Relaxed point defects in RuFe3Ge4Zr4 (P-42m)

Each is one defect in a periodic cell, named by the atoms that it adds and removes. Nearby atoms may have rearranged, and its site needn't be the most stable one. Unless it was free, the lattice is the bulk crystal's, which may come from another functional.

One Zr vacancy (Fe12Ge16Ru4Zr15, net moment 33.3 μB), relaxed in r2SCAN:
47
Lattice="5.3525 5.3525 -6.9179 5.3525 -5.3525 -6.9179 -5.3525 -5.3525 -6.9179" pbc="T T T"
Zr 4.016 -4.025 -18.401
Ge 1.356 -6.697 -15.55
Ge 4.113 -3.998 -15.576
Ge 6.703 -1.443 -15.564
Ge 1.36 -1.364 -15.548
Fe 5.351 -2.682 -13.863
Fe 2.675 -5.335 -13.846
Fe 2.687 -2.701 -13.844
Ru 5.366 -0.012 -13.847
Ge 1.35 -4.002 -12.123
Ge 3.999 -1.347 -12.124
Zr 1.322 -6.671 -11.463
Zr -1.335 -4.027 -11.468
Zr 4.034 -4.026 -11.457
Zr 1.328 -1.337 -11.483
Zr 6.678 -1.335 -11.468
Zr 4.033 1.322 -11.463
Zr -1.325 -6.661 -9.304
Zr 1.323 -4.027 -9.286
Zr -1.327 -1.327 -9.302
Zr 4.044 -1.325 -9.304
Zr 6.678 1.323 -9.286
Ge 1.354 -1.24 -8.659
Ge -1.345 -3.996 -8.632
Ge 3.988 -3.993 -8.63
Ge 3.909 1.35 -8.646
Fe 2.663 -5.356 -6.928
Fe -2.677 -5.348 -6.932
Fe -2.676 -2.676 -6.931
Fe 0.017 -2.678 -6.928
Fe 2.651 -2.666 -6.927
Fe 5.357 -2.677 -6.932
Ru -0.036 -0.036 -6.925
Fe 2.67 -0.001 -6.946
Ru 5.34 0.014 -6.929
Fe 2.689 2.689 -6.939
Fe 5.349 2.663 -6.928
Ge -4 -4 -5.199
Ge 1.35 -4.003 -5.205
Ge -1.359 -1.359 -5.206
Ge 4.005 -1.353 -5.207
Ge 1.347 1.347 -5.247
Ge 4.008 4.008 -5.203
Zr 1.327 -1.319 -4.54
Zr -1.311 -1.311 -2.388
Zr 1.322 1.322 -2.39
Ru -0.004 -0.004 -0.02

One Fe vacancy (Fe11Ge16Ru4Zr16, net moment 30.1 μB), relaxed in r2SCAN:
47
Lattice="5.3525 5.3525 -6.9179 5.3525 -5.3525 -6.9179 -5.3525 -5.3525 -6.9179" pbc="T T T"
Zr 4.051 -4.034 -18.37
Ge 4.006 -3.982 -15.554
Ge 1.347 -1.37 -15.554
Ge 1.376 -6.729 -15.483
Ge 6.706 -1.354 -15.546
Ru 0.013 -5.366 -13.821
Fe 2.676 -5.29 -13.836
Fe 2.676 -2.676 -13.836
Fe 5.357 -2.676 -13.836
Fe 2.676 -0.063 -13.836
Fe 8.029 -0.005 -13.836
Ge 1.347 -3.982 -12.117
Ge 4.006 -1.37 -12.117
Zr 1.321 -6.673 -11.479
Zr 4.034 -4.051 -11.452
Zr 1.319 -1.302 -11.452
Zr 4.032 1.321 -11.479
Zr -1.322 -4.031 -11.44
Zr 6.674 -1.322 -11.44
Zr -1.319 -6.654 -9.301
Zr 1.302 -4.034 -9.301
Zr -1.321 -1.321 -9.274
Zr 4.051 -1.319 -9.301
Zr 1.322 1.322 -9.314
Zr 6.671 1.302 -9.301
Ge -1.376 -3.976 -8.565
Ge 3.982 -4.006 -8.636
Ge 1.37 -1.347 -8.636
Ge 3.998 1.354 -8.628
Ru -5.339 -5.339 -6.933
Ru -0.013 -5.339 -6.903
Fe 0.063 -2.676 -6.918
Fe 2.676 -2.676 -6.918
Fe 5.29 -2.676 -6.918
Ru -0.013 -0.013 -6.933
Fe 2.676 0.005 -6.918
Fe 2.676 2.676 -6.918
Fe 5.348 2.676 -6.918
Ge -3.976 -3.976 -5.27
Ge -1.376 -1.376 -5.27
Ge 1.37 -4.006 -5.2
Ge 3.982 -1.347 -5.2
Ge 1.354 1.354 -5.207
Ge 3.998 3.998 -5.207
Zr 1.302 -1.319 -4.534
Zr -1.322 -1.322 -2.396
Zr 1.321 1.321 -2.356

One Ru vacancy (Fe12Ge16Ru3Zr16, net moment 32.7 μB), relaxed in r2SCAN:
47
Lattice="5.3525 5.3525 -6.9179 5.3525 -5.3525 -6.9179 -5.3525 -5.3525 -6.9179" pbc="T T T"
Zr 4.034 -4.034 -18.374
Ge 1.348 -6.707 -15.542
Ge 4.004 -4.004 -15.541
Ge 1.332 -1.332 -15.497
Ge 6.707 -1.348 -15.542
Fe 2.667 -5.352 -13.836
Fe 2.665 -2.665 -13.831
Fe 5.352 -2.667 -13.836
Ge 1.348 -3.998 -12.13
Ge 3.998 -1.348 -12.13
Zr 1.33 -6.686 -11.456
Zr -1.33 -4.019 -11.456
Zr 1.319 -1.319 -11.456
Zr 6.686 -1.33 -11.456
Zr 4.019 1.33 -11.456
Zr 4.024 -4.024 -11.45
Zr -1.334 -6.682 -9.298
Zr 1.334 -4.023 -9.298
Zr -1.329 -1.329 -9.304
Zr 4.023 -1.334 -9.298
Zr 1.329 1.329 -9.304
Zr 6.682 1.334 -9.298
Ge -1.354 -4.005 -8.624
Ge 4.02 -4.02 -8.579
Ge 1.348 -1.348 -8.623
Ge 4.005 1.354 -8.624
Fe -2.695 -5.352 -6.918
Ru 0 -5.352 -6.918
Fe 2.695 -5.352 -6.918
Fe -2.687 -2.687 -6.922
Fe 0 -2.685 -6.918
Fe 2.687 -2.687 -6.914
Fe 5.352 -2.695 -6.918
Ru 0 0 -6.918
Fe 2.685 0 -6.918
Ru 5.352 0 -6.918
Fe 2.687 2.687 -6.922
Fe 5.352 2.695 -6.918
Ge -4.02 -4.02 -5.257
Ge 4.02 4.02 -5.257
Ge 1.354 -4.005 -5.212
Ge 4.005 -1.354 -5.212
Ge -1.348 -1.348 -5.213
Ge 1.348 1.348 -5.213
Zr 1.329 -1.329 -4.532
Zr -1.319 -1.319 -2.379
Zr 1.319 1.319 -2.379

One Ge vacancy (Fe12Ge15Ru4Zr16, net moment 33.7 μB), relaxed in r2SCAN:
47
Lattice="5.3525 5.3525 -6.9179 5.3525 -5.3525 -6.9179 -5.3525 -5.3525 -6.9179" pbc="T T T"
Zr 4.113 -4.04 -18.419
Ge 3.999 -4.002 -15.555
Ge 6.716 -1.353 -15.567
Ge 1.352 -6.705 -15.531
Ge 1.363 -1.351 -15.547
Fe 0.052 -8.081 -13.787
Fe 2.677 -5.359 -13.841
Fe 2.683 -2.666 -13.847
Fe 5.358 -2.67 -13.845
Ru 5.359 -0.02 -13.844
Fe 8.037 -0.013 -13.847
Ge 1.351 -3.983 -12.134
Ge 3.989 -1.346 -12.141
Zr 1.321 -6.708 -11.499
Zr -1.319 -4.034 -11.455
Zr 4.028 -4.031 -11.463
Zr 6.671 -1.319 -11.455
Zr 1.312 -1.24 -11.501
Zr 3.997 1.321 -11.499
Zr -1.311 -6.679 -9.313
Zr 1.325 -4.026 -9.312
Zr -1.323 -1.323 -9.307
Zr 4.026 -1.311 -9.313
Zr 1.321 1.321 -9.281
Zr 6.679 1.325 -9.312
Ge -1.352 -4.001 -8.613
Ge 4.001 -3.989 -8.629
Ge 1.35 -1.354 -8.637
Ge 3.999 1.363 -8.649
Ru -5.291 -5.291 -6.851
Fe -2.728 -5.3 -6.869
Fe -0.007 -2.676 -6.924
Fe 2.687 -2.669 -6.929
Ru 0.006 0.006 -6.929
Fe 2.683 0.005 -6.927
Ru 5.332 0.007 -6.926
Fe 2.666 2.666 -6.93
Fe 5.34 2.685 -6.929
Fe -2.762 -2.762 -6.845
Ge 1.369 -4.001 -5.216
Ge -1.365 -1.365 -5.224
Ge 4.006 -1.363 -5.223
Ge 1.354 1.354 -5.209
Ge 3.995 3.995 -5.227
Zr 1.321 -1.324 -4.545
Zr -1.308 -1.308 -2.383
Zr 1.327 1.327 -2.373
